Relaxed structures: I4/mcm CuAl2(110) on Pm-3m Ti3AlN(100)

5 cells of CuAl2(110) on 6 of Ti3AlN(100), with [1-13] along [010]; the film is strained by +1.6% and −1.7% in the plane and +0.1% along its normal. The learned potential PET-MAD placed the film on the substrate, for up to three pairs of terminations. DFT then relaxed up to 6 Å on each side of the interface, with the rest of the substrate held and the rest of the film rigid, and the same atoms of each slab alone.

The interface (78 Al, 30 Cu, 18 N and 54 Ti atoms), relaxed in r2SCAN+rVV10:
180
Lattice="-8.2193 0 0 -4.1096 -12.3289 0 0 0 38.4" pbc="T T F"
N -10.275 -10.275 7.593
N -6.165 -10.275 7.593
N -6.165 -6.165 7.593
N -2.056 -6.165 7.593
N -6.165 -2.055 7.593
N -2.056 -2.055 7.593
Ti -8.223 -10.272 7.927
Ti -4.113 -10.272 7.927
Ti -10.278 -8.22 7.93
Ti -6.168 -8.22 7.93
Ti -8.223 -6.162 7.927
Ti -4.113 -6.162 7.927
Ti -6.168 -4.11 7.93
Ti -2.058 -4.11 7.93
Ti -8.223 -2.053 7.927
Ti -4.113 -2.053 7.927
Ti -6.168 0 7.93
Ti -2.058 0 7.93
Al -8.221 -12.327 9.786
Al -4.111 -12.327 9.786
Ti -10.277 -10.271 9.793
Ti -6.167 -10.271 9.793
Al -8.221 -8.217 9.786
Al -4.111 -8.217 9.786
Ti -6.167 -6.162 9.793
Ti -2.057 -6.162 9.793
Al -8.221 -4.108 9.786
Al -4.111 -4.108 9.786
Ti -6.167 -2.052 9.793
Ti -2.057 -2.052 9.793
N -10.278 -10.273 11.845
Ti -8.224 -10.277 11.842
N -6.168 -10.273 11.845
Ti -4.115 -10.277 11.842
Ti -10.275 -8.218 11.842
Ti -6.165 -8.218 11.842
Ti -8.224 -6.167 11.842
N -6.168 -6.164 11.845
Ti -4.115 -6.167 11.842
N -2.058 -6.164 11.845
Ti -6.165 -4.109 11.842
Ti -2.056 -4.109 11.842
Ti -8.224 -2.057 11.842
N -6.168 -2.054 11.845
Ti -4.115 -2.057 11.842
N -2.058 -2.054 11.845
Ti -6.165 0.001 11.842
Ti -2.056 0.001 11.842
Al -8.216 -12.312 13.89
Al -4.109 -12.298 13.916
Ti -10.266 -10.296 13.914
Ti -6.174 -10.294 13.917
Al -8.226 -8.253 13.902
Al -4.116 -8.245 13.878
Ti -10.18 -6.215 13.88
Ti -6.272 -6.223 13.886
Al -8.221 -4.102 13.85
Al -4.111 -4.105 13.88
Ti -6.266 -1.985 13.892
Ti -1.95 -1.979 13.902
Ti -4.133 -6.212 15.738
Ti -6.277 -4.103 15.802
Ti -1.947 -4.112 15.802
Ti -4.083 -2.018 15.769
Ti -10.244 -8.232 15.937
Ti -6.234 -8.229 15.943
N -10.273 -6.177 15.934
Ti -10.3 -12.312 15.984
Ti -6.104 -12.316 15.98
N -10.274 -10.272 16.013
Ti -8.206 -10.326 15.983
N -6.169 -10.271 16.045
Ti -4.128 -10.222 15.957
Ti -8.223 -6.189 16.027
N -6.188 -6.168 15.97
N -6.165 -2.037 15.955
N -2.032 -2.047 16.008
Ti -8.219 -2.014 16.072
Al -4.113 -4.139 17.363
Al -4.175 -8.068 17.78
Al -4.035 -0.154 17.832
Al -4.134 -12.198 17.929
Al -8.202 -8.272 17.912
Ti -2.293 -6.063 17.947
Al -8.221 -4.119 17.923
Ti -5.977 -5.929 18.03
Ti -5.893 -2.207 17.962
Ti -10.292 -10.229 18.068
Ti -2.275 -2.367 18.068
Ti -6.159 -10.211 18.196
Al -8.248 -6.399 19.71
Al -8.189 -1.752 19.669
Al -4.123 -4.048 19.851
Cu -2.049 -0.302 19.914
Al -8.281 -11.329 20.053
Al -4.067 -9.103 20.059
Cu -6.183 -7.812 20.068
Cu -4.087 -6.562 20.126
Cu -4.143 -1.543 20.153
Cu -4.075 -11.515 20.3
Cu -8.276 -8.93 20.295
Cu -2.063 -5.218 20.437
Cu -8.216 -4.062 20.409
Cu -6.166 -2.872 20.484
Cu -10.285 -10.22 20.658
Al -10.262 -7.67 21.103
Al -6.139 -5.386 21.099
Al -2.079 -2.712 21.095
Al -6.2 -0.432 21.105
Al -6.17 -10.233 21.168
Al -7.565 -7.73 22.416
Al -4.793 -7.718 22.387
Al -3.437 -0.39 22.381
Al -0.671 -0.376 22.408
Al -8.86 -5.329 22.497
Al -3.483 -5.271 22.456
Al -7.598 -2.773 22.504
Al -4.735 -2.836 22.474
Al -8.799 -10.249 22.564
Al -3.546 -10.195 22.566
Al -6.168 -10.217 23.829
Al -10.268 -7.733 23.8
Al -6.17 -5.302 23.786
Al -2.063 -2.801 23.785
Al -6.18 -0.368 23.801
Cu -2.07 -0.354 24.547
Cu -4.118 -11.471 24.604
Cu -10.28 -10.215 24.596
Cu -8.221 -8.963 24.596
Cu -6.16 -7.749 24.553
Cu -4.11 -6.526 24.584
Cu -2.07 -5.271 24.584
Cu -8.226 -4.052 24.574
Cu -6.161 -2.834 24.587
Cu -4.121 -1.577 24.59
Al -8.225 -11.45 25.371
Al -4.115 -8.984 25.371
Al -8.225 -6.518 25.371
Al -4.115 -4.053 25.371
Al -8.225 -1.587 25.371
Al -10.906 -11.488 26.695
Al -5.549 -11.405 26.694
Al -6.796 -9.022 26.695
Al -9.659 -8.939 26.694
Al -2.686 -6.557 26.695
Al -5.549 -6.473 26.694
Al -6.796 -4.091 26.695
Al -1.44 -4.007 26.694
Al -2.686 -1.625 26.695
Al -5.549 -1.542 26.694
Al -8.23 -11.448 28.092
Al -4.121 -8.983 28.092
Al -8.23 -6.517 28.092
Al -4.121 -4.051 28.092
Al -8.23 -1.585 28.092
Cu -4.117 -11.446 28.782
Cu -10.282 -10.214 28.8
Cu -8.227 -8.981 28.782
Cu -6.173 -7.749 28.8
Cu -4.117 -6.515 28.782
Cu -2.063 -5.283 28.8
Cu -8.227 -4.049 28.782
Cu -6.173 -2.817 28.8
Cu -4.117 -1.583 28.782
Cu -2.063 -0.351 28.8
Al -6.174 -10.215 29.684
Al -10.284 -7.75 29.684
Al -6.174 -5.284 29.684
Al -2.065 -2.818 29.684
Al -6.174 -0.352 29.684
Al -8.873 -10.237 30.929
Al -3.471 -10.195 30.929
Al -4.764 -7.771 30.929
Al -7.58 -7.729 30.929
Al -8.873 -5.305 30.929
Al -3.471 -5.263 30.929
Al -7.58 -2.798 30.929
Al -4.764 -2.839 30.929
Al -0.654 -0.373 30.929
Al -3.471 -0.332 30.929

The strained slab of I4/mcm CuAl2(110) alone (60 Al and 30 Cu atoms), relaxed in r2SCAN+rVV10:
90
Lattice="-8.2193 0 0 -4.1096 -12.3289 0 0 0 24" pbc="T T F"
Al -8.223 -11.447 6.352
Al -4.112 -8.981 6.352
Al -8.223 -6.515 6.352
Al -4.113 -4.049 6.352
Al -8.222 -1.583 6.352
Cu -4.113 -11.446 6.865
Cu -10.277 -10.214 6.909
Cu -8.222 -8.981 6.865
Cu -6.168 -7.748 6.908
Cu -4.113 -6.515 6.865
Cu -2.058 -5.282 6.908
Cu -8.222 -4.049 6.865
Cu -6.167 -2.816 6.908
Cu -4.113 -1.583 6.865
Cu -2.058 -0.35 6.908
Al -6.167 -10.213 7.604
Al -10.277 -7.748 7.605
Al -6.168 -5.282 7.605
Al -2.058 -2.816 7.605
Al -6.167 -0.35 7.605
Al -8.854 -10.235 9.002
Al -3.481 -10.191 9.002
Al -4.744 -7.769 9.002
Al -7.591 -7.726 9.002
Al -8.854 -5.304 9.002
Al -3.481 -5.26 9.002
Al -7.591 -2.794 9.002
Al -4.744 -2.838 9.002
Al -0.634 -0.372 9.002
Al -3.481 -0.329 9.002
Al -6.168 -10.213 10.35
Al -10.278 -7.748 10.35
Al -6.168 -5.282 10.35
Al -2.058 -2.816 10.35
Al -6.168 -0.35 10.35
Cu -4.113 -11.446 11.144
Cu -10.277 -10.214 11.113
Cu -8.223 -8.981 11.144
Cu -6.168 -7.748 11.113
Cu -4.113 -6.515 11.144
Cu -2.058 -5.282 11.113
Cu -8.223 -4.049 11.144
Cu -6.168 -2.816 11.113
Cu -4.113 -1.583 11.144
Cu -2.058 -0.35 11.113
Al -8.223 -11.447 11.923
Al -4.113 -8.982 11.923
Al -8.223 -6.516 11.923
Al -4.113 -4.05 11.923
Al -8.223 -1.584 11.923
Al -10.904 -11.485 13.248
Al -5.547 -11.402 13.246
Al -6.794 -9.02 13.248
Al -9.657 -8.936 13.246
Al -2.684 -6.554 13.248
Al -5.547 -6.471 13.246
Al -6.794 -4.088 13.248
Al -1.438 -4.005 13.246
Al -2.684 -1.622 13.248
Al -5.547 -1.539 13.246
Al -8.228 -11.446 14.644
Al -4.119 -8.98 14.644
Al -8.228 -6.514 14.644
Al -4.119 -4.048 14.644
Al -8.228 -1.583 14.644
Cu -4.115 -11.444 15.334
Cu -8.225 -8.978 15.334
Cu -4.115 -6.512 15.334
Cu -8.225 -4.046 15.334
Cu -4.115 -1.581 15.334
Cu -10.28 -10.212 15.352
Cu -6.171 -7.746 15.352
Cu -2.061 -5.28 15.352
Cu -6.171 -2.814 15.352
Cu -2.061 -0.348 15.352
Al -6.172 -10.213 16.236
Al -10.282 -7.747 16.236
Al -6.172 -5.281 16.236
Al -2.063 -2.816 16.236
Al -6.172 -0.35 16.236
Al -8.871 -10.234 17.481
Al -3.469 -10.192 17.481
Al -4.762 -7.768 17.481
Al -7.578 -7.726 17.481
Al -8.871 -5.303 17.481
Al -3.469 -5.261 17.481
Al -7.578 -2.795 17.481
Al -4.762 -2.837 17.481
Al -0.652 -0.371 17.481
Al -3.469 -0.329 17.481

The interface (78 Al, 30 Cu, 18 N and 54 Ti atoms), relaxed in r2SCAN+rVV10:
180
Lattice="-8.2193 0 0 -4.1096 -12.3289 0 0 0 38.4" pbc="T T F"
N -10.275 -10.275 7.528
N -6.165 -10.275 7.528
N -6.165 -6.165 7.528
N -2.056 -6.165 7.528
N -6.165 -2.055 7.528
N -2.056 -2.055 7.528
Ti -8.223 -10.272 7.861
Ti -4.113 -10.272 7.861
Ti -10.278 -8.22 7.864
Ti -6.168 -8.22 7.864
Ti -8.223 -6.162 7.861
Ti -4.113 -6.162 7.861
Ti -6.168 -4.11 7.864
Ti -2.058 -4.11 7.864
Ti -8.223 -2.053 7.861
Ti -4.113 -2.053 7.861
Ti -6.168 0 7.864
Ti -2.058 0 7.864
Al -8.221 -12.327 9.72
Al -4.111 -12.327 9.72
Ti -10.277 -10.271 9.728
Ti -6.167 -10.271 9.728
Al -8.221 -8.217 9.72
Al -4.111 -8.217 9.72
Ti -6.167 -6.162 9.728
Ti -2.057 -6.162 9.728
Al -8.221 -4.108 9.72
Al -4.111 -4.108 9.72
Ti -6.167 -2.052 9.728
Ti -2.057 -2.052 9.728
N -10.278 -10.273 11.779
Ti -8.224 -10.277 11.777
N -6.168 -10.273 11.779
Ti -4.115 -10.277 11.777
Ti -10.275 -8.218 11.777
Ti -6.165 -8.218 11.777
Ti -8.224 -6.167 11.777
N -6.168 -6.164 11.779
Ti -4.115 -6.167 11.777
N -2.058 -6.164 11.779
Ti -6.165 -4.109 11.777
Ti -2.056 -4.109 11.777
Ti -8.224 -2.057 11.777
N -6.168 -2.054 11.779
Ti -4.115 -2.057 11.777
N -2.058 -2.054 11.779
Ti -6.165 0.001 11.777
Ti -2.056 0.001 11.777
Ti -10.3 -10.326 13.849
Al -8.221 -8.245 13.839
Al -4.119 -8.245 13.84
Ti -6.167 -6.176 13.811
Ti -2.063 -6.175 13.807
Al -8.225 -4.093 13.832
Al -4.117 -4.092 13.833
Ti -6.186 -2 13.845
Ti -2.041 -1.992 13.844
Al -8.221 -12.326 13.861
Ti -6.143 -10.33 13.862
Al -0.004 0.001 13.86
Ti -8.235 -6.176 15.837
Ti -4.123 -6.162 15.844
Ti -6.197 -4.099 15.85
Ti -2.046 -4.096 15.848
N -10.278 -10.295 15.946
Ti -8.218 -10.25 15.918
Ti -10.298 -8.239 15.861
Ti -6.157 -8.248 15.878
N -6.181 -6.172 15.86
N -2.068 -6.167 15.853
Ti -4.118 -2.07 15.899
Ti -8.225 -2.014 15.927
N -6.175 -2.048 15.946
N -2.061 -2.045 15.939
N -6.163 -10.298 15.984
Ti -4.113 -10.316 15.955
Ti -6.148 -0.003 15.958
Ti -2.067 -0.001 15.982
Al -8.247 -8.176 17.901
Al -4.128 -8.218 17.908
Ti -6.19 -6.199 17.917
Ti -2.075 -6.131 17.923
Al -8.219 -4.094 17.916
Al -4.127 -4.128 17.874
Ti -10.146 -10.186 18.04
Ti -6.042 -2.12 18.046
Ti -2.171 -2.148 18.036
Al -8.195 -0.036 18
Al -4.117 -0.017 17.968
Ti -6.33 -10.167 18.094
Al -4.16 -6.086 19.75
Al -4.033 -10.245 19.817
Al -8.238 -6.187 19.775
Al -10.17 -12.271 19.918
Al -10.346 -8.052 19.891
Al -2.086 -4.217 19.944
Al -8.187 -2.081 19.884
Al -6.101 -4.156 19.987
Al -2.117 -0.194 19.953
Al -6.246 -8.095 20.157
Al -8.483 -9.986 20.467
Al -4.051 -2.187 20.556
Cu -6.132 -10.465 21.207
Al -4.061 -12.166 21.771
Al -8.107 -4.621 21.838
Cu -8.001 -12.119 21.87
Al -3.955 -7.373 21.942
Cu -6.02 -6.004 21.94
Cu -3.948 -4.746 21.916
Cu -8.099 -7.252 22.028
Cu -5.968 -1.067 22.105
Cu -10.071 -8.565 22.23
Cu -1.986 -3.486 22.25
Cu -4.007 -9.772 22.28
Cu -8.115 -2.236 22.317
Al -9.991 -10.937 22.833
Al -6.18 -8.601 22.931
Al -5.871 -3.431 22.855
Al -2.105 -1.125 22.869
Al -10.128 -6.002 22.958
Al -7.378 -10.965 24.154
Al -7.399 -6.025 24.222
Al -4.619 -5.943 24.228
Al -4.591 -1.029 24.213
Al -4.607 -10.96 24.32
Al -8.669 -8.518 24.255
Al -3.322 -8.454 24.311
Al -8.708 -3.564 24.318
Al -3.367 -3.474 24.264
Al -7.395 -0.994 24.29
Al -10.119 -10.915 25.609
Al -6.009 -8.449 25.609
Al -10.119 -5.983 25.609
Al -6.009 -3.518 25.609
Al -1.9 -1.052 25.609
Cu -8.063 -12.146 26.392
Cu -6.009 -10.914 26.37
Cu -3.954 -9.681 26.392
Cu -10.118 -8.448 26.37
Cu -8.063 -7.215 26.392
Cu -6.009 -5.982 26.37
Cu -3.954 -4.749 26.392
Cu -1.899 -3.516 26.37
Cu -8.063 -2.283 26.392
Cu -6.009 -1.051 26.37
Al -12.174 -12.146 27.134
Al -8.065 -9.681 27.134
Al -3.955 -7.215 27.134
Al -8.065 -4.749 27.134
Al -3.955 -2.283 27.134
Al -6.643 -12.169 28.469
Al -9.487 -12.128 28.469
Al -10.752 -9.704 28.469
Al -5.377 -9.662 28.469
Al -9.487 -7.196 28.469
Al -6.643 -7.238 28.469
Al -2.533 -4.772 28.469
Al -5.377 -4.731 28.469
Al -6.643 -2.306 28.469
Al -1.268 -2.265 28.469
Al -12.174 -12.149 29.861
Al -8.064 -9.683 29.861
Al -3.954 -7.217 29.861
Al -8.064 -4.751 29.861
Al -3.954 -2.286 29.861
Cu -8.064 -12.147 30.553
Cu -6.009 -10.917 30.593
Cu -3.955 -9.681 30.553
Cu -10.119 -8.451 30.593
Cu -8.064 -7.216 30.553
Cu -6.009 -5.985 30.593
Cu -3.955 -4.75 30.553
Cu -1.899 -3.519 30.593
Cu -8.064 -2.284 30.553
Cu -6.009 -1.053 30.593
Al -10.122 -10.916 31.014
Al -6.012 -8.45 31.014
Al -10.122 -5.984 31.014
Al -6.012 -3.519 31.014
Al -1.903 -1.053 31.014

The strained slab of I4/mcm CuAl2(110) alone (60 Al and 30 Cu atoms), relaxed in r2SCAN+rVV10:
90
Lattice="-8.2193 0 0 -4.1096 -12.3289 0 0 0 24" pbc="T T F"
Al -6.666 -12.185 6.485
Al -9.489 -12.125 6.485
Al -10.775 -9.72 6.485
Al -5.379 -9.659 6.485
Al -6.666 -7.254 6.485
Al -9.489 -7.194 6.485
Al -2.556 -4.788 6.485
Al -5.379 -4.728 6.485
Al -6.666 -2.322 6.485
Al -1.269 -2.262 6.485
Al -12.187 -12.155 7.7
Al -8.077 -9.689 7.7
Al -3.967 -7.224 7.7
Al -8.077 -4.758 7.7
Al -3.967 -2.292 7.7
Cu -8.077 -12.155 8.625
Cu -6.022 -10.922 8.646
Cu -3.967 -9.689 8.625
Cu -10.132 -8.457 8.646
Cu -8.077 -7.223 8.625
Cu -6.022 -5.991 8.646
Cu -3.967 -4.758 8.625
Cu -1.912 -3.525 8.646
Cu -8.077 -2.292 8.625
Cu -6.022 -1.059 8.646
Al -10.132 -10.922 9.306
Al -6.022 -8.457 9.306
Al -10.132 -5.991 9.306
Al -6.022 -3.525 9.306
Al -1.912 -1.059 9.306
Al -4.589 -10.966 10.735
Al -7.453 -10.879 10.735
Al -8.699 -8.5 10.735
Al -3.343 -8.413 10.735
Al -4.589 -6.034 10.735
Al -7.453 -5.948 10.735
Al -8.699 -3.568 10.735
Al -3.343 -3.482 10.735
Al -4.589 -1.103 10.735
Al -7.453 -1.016 10.735
Al -10.13 -10.924 12.076
Al -6.02 -8.458 12.076
Al -10.13 -5.993 12.076
Al -6.02 -3.527 12.076
Al -1.91 -1.061 12.076
Cu -6.019 -10.923 12.836
Cu -10.129 -8.457 12.836
Cu -6.019 -5.991 12.836
Cu -1.91 -3.526 12.836
Cu -6.019 -1.06 12.836
Cu -8.074 -12.156 12.858
Cu -3.965 -9.69 12.858
Cu -8.074 -7.224 12.858
Cu -3.965 -4.758 12.858
Cu -8.074 -2.292 12.858
Al -12.185 -12.156 13.6
Al -8.075 -9.69 13.6
Al -3.966 -7.224 13.6
Al -8.075 -4.758 13.6
Al -3.966 -2.293 13.6
Al -6.653 -12.178 14.935
Al -9.498 -12.137 14.935
Al -10.763 -9.713 14.935
Al -5.388 -9.671 14.935
Al -9.498 -7.205 14.935
Al -6.653 -7.247 14.935
Al -2.544 -4.781 14.935
Al -5.388 -4.74 14.935
Al -6.653 -2.315 14.935
Al -1.278 -2.274 14.935
Al -12.184 -12.158 16.327
Al -8.075 -9.692 16.327
Al -3.965 -7.226 16.327
Al -8.075 -4.761 16.327
Al -3.965 -2.295 16.327
Cu -8.075 -12.156 17.02
Cu -3.965 -9.691 17.02
Cu -8.075 -7.225 17.02
Cu -3.965 -4.759 17.02
Cu -8.075 -2.293 17.02
Cu -6.02 -10.926 17.059
Cu -10.129 -8.46 17.059
Cu -6.02 -5.994 17.059
Cu -1.91 -3.528 17.059
Cu -6.02 -1.063 17.059
Al -10.133 -10.925 17.481
Al -6.023 -8.459 17.481
Al -10.133 -5.994 17.481
Al -6.023 -3.528 17.481
Al -1.913 -1.062 17.481

The interface (78 Al, 30 Cu, 18 N and 54 Ti atoms), relaxed in r2SCAN+rVV10:
180
Lattice="-8.2193 0 0 -4.1096 -12.3289 0 0 0 38.4" pbc="T T F"
Ti -10.277 -10.272 7.543
Ti -6.167 -10.272 7.543
Ti -6.167 -6.162 7.543
Ti -2.058 -6.162 7.543
Ti -6.167 -2.053 7.543
Ti -2.058 -2.053 7.543
Al -8.218 -12.327 7.608
Al -4.108 -12.327 7.608
Al -8.218 -8.217 7.608
Al -4.108 -8.217 7.608
Al -8.218 -4.107 7.608
Al -4.108 -4.107 7.608
N -10.273 -10.274 9.551
Ti -8.22 -10.275 9.561
N -6.163 -10.274 9.551
Ti -4.111 -10.275 9.561
Ti -10.273 -8.219 9.564
Ti -6.163 -8.219 9.564
N -10.273 -6.165 9.551
Ti -8.22 -6.165 9.561
N -6.163 -6.165 9.551
Ti -4.111 -6.165 9.561
Ti -6.163 -4.109 9.564
Ti -2.054 -4.109 9.564
Ti -8.22 -2.055 9.561
N -6.163 -2.055 9.551
Ti -4.111 -2.055 9.561
N -2.054 -2.055 9.551
Ti -6.163 0 9.564
Ti -2.054 0 9.564
Ti -10.272 -10.273 11.602
Ti -6.163 -10.273 11.602
Al -8.217 -8.218 11.621
Al -4.107 -8.218 11.621
Ti -10.272 -6.163 11.602
Ti -6.163 -6.163 11.602
Al -8.217 -4.109 11.621
Al -4.107 -4.109 11.621
Ti -6.163 -2.054 11.602
Ti -2.053 -2.054 11.602
Al -8.217 0.001 11.621
Al -4.107 0.001 11.621
N -10.256 -10.276 13.632
N -10.266 -6.157 13.625
N -6.154 -6.162 13.634
N -6.146 -2.054 13.647
Ti -4.102 -10.461 13.655
N -6.15 -10.277 13.673
Ti -8.199 -10.09 13.706
Ti -10.449 -8.213 13.668
Ti -5.976 -8.221 13.686
Ti -8.208 -6.353 13.672
Ti -4.103 -5.96 13.683
Ti -6.339 -4.106 13.654
Ti -1.862 -4.099 13.672
Ti -4.086 -2.244 13.716
N -2.037 -2.052 13.685
Ti -8.211 -1.866 13.662
Ti -5.979 -0.004 13.729
Ti -2.213 -0.003 13.708
Ti -10.363 -10.233 15.68
Al -8.184 -8.239 15.725
Al -4.117 -8.183 15.709
Ti -10.243 -6.139 15.67
Ti -6.162 -6.129 15.686
Al -8.211 -4.133 15.72
Al -4.082 -4.08 15.735
Ti -6.258 -2.114 15.712
Al -4.056 -0.007 15.729
Ti -6.045 -10.295 15.77
Ti -1.927 -2.058 15.798
Al -8.185 -0.009 15.786
Ti -9.976 -12.298 17.714
N -10.294 -10.283 17.711
N -10.244 -6.156 17.692
N -6.148 -6.127 17.729
Ti -8.265 -9.98 17.847
Ti -10.5 -8.268 17.783
Ti -5.932 -8.225 17.85
Ti -8.184 -6.393 17.772
Ti -4.083 -5.948 17.776
Ti -4.161 -2.334 17.838
N -6.184 -1.981 17.76
N -6.137 -10.311 17.867
Ti -1.766 -4.086 17.924
Ti -6.399 -4.021 17.896
N -2.002 -2.021 17.905
Ti -2.375 -0.013 17.953
Ti -4.069 -10.65 18.054
Ti -8.155 -1.625 18.164
Al -10.283 -6.316 19.654
Al -6.16 -6.068 19.7
Al -6.398 -10.113 19.841
Al -4.029 -8.309 19.791
Al -4.041 -4.318 19.82
Al -8.302 -12.28 19.893
Al -8.159 -8.017 19.869
Al -8.061 -4.03 19.947
Al -2.418 -2.192 19.87
Al -11.08 -12.089 20.135
Al -5.526 -2.42 20.971
Al -1.303 -0.031 20.963
Al -9.62 -9.914 21.157
Al -5.509 -7.513 21.802
Al -9.681 -4.91 21.773
Cu -9.601 -7.433 21.965
Cu -7.53 -6.188 21.957
Cu -5.442 -4.944 21.973
Cu -1.325 -2.445 22.026
Cu -7.492 -1.255 22.021
Cu -7.466 -11.163 22.056
Cu -5.44 -9.96 22.106
Cu -3.482 -3.606 22.139
Cu -5.405 -0.049 22.064
Cu -3.402 -8.684 22.165
Al -11.605 -11.15 22.828
Al -7.625 -8.759 22.825
Al -7.424 -3.656 22.812
Al -3.359 -1.222 22.831
Al -3.442 -6.202 22.921
Al -6.088 -11.189 24.211
Al -8.916 -11.1 24.187
Al -10.199 -8.691 24.19
Al -8.908 -6.192 24.181
Al -6.11 -6.172 24.193
Al -4.831 -3.689 24.209
Al -1.995 -3.716 24.208
Al -6.073 -1.287 24.186
Al -0.67 -1.226 24.179
Al -4.833 -8.635 24.253
Al -11.608 -11.129 25.551
Al -7.498 -8.663 25.551
Al -3.389 -6.197 25.551
Al -7.498 -3.732 25.551
Al -3.389 -1.266 25.551
Cu -7.498 -11.127 26.312
Cu -5.443 -9.895 26.334
Cu -3.388 -8.662 26.312
Cu -9.553 -7.429 26.334
Cu -7.498 -6.196 26.312
Cu -5.443 -4.963 26.334
Cu -3.388 -3.73 26.312
Cu -1.333 -2.497 26.334
Cu -7.498 -1.264 26.312
Cu -5.443 -0.031 26.334
Al -9.554 -9.895 27.076
Al -5.444 -7.429 27.076
Al -9.554 -4.963 27.076
Al -5.444 -2.497 27.076
Al -1.334 -0.032 27.076
Al -6.866 -9.876 28.411
Al -4.022 -9.917 28.411
Al -8.132 -7.452 28.411
Al -2.756 -7.41 28.411
Al -4.022 -4.986 28.411
Al -6.866 -4.944 28.411
Al -8.132 -2.52 28.411
Al -2.756 -2.479 28.411
Al -4.022 -0.054 28.411
Al -6.866 -0.013 28.411
Al -9.553 -9.897 29.803
Al -5.443 -7.431 29.803
Al -9.553 -4.965 29.803
Al -5.443 -2.499 29.803
Al -1.334 -0.034 29.803
Cu -7.498 -11.13 30.535
Cu -5.444 -9.895 30.495
Cu -3.388 -8.665 30.535
Cu -9.553 -7.429 30.495
Cu -7.498 -6.199 30.535
Cu -5.444 -4.964 30.495
Cu -3.388 -3.733 30.535
Cu -1.334 -2.498 30.495
Cu -7.498 -1.267 30.535
Cu -5.444 -0.032 30.495
Al -11.611 -11.13 30.956
Al -7.501 -8.664 30.956
Al -3.392 -6.198 30.956
Al -7.501 -3.732 30.956
Al -3.392 -1.267 30.956
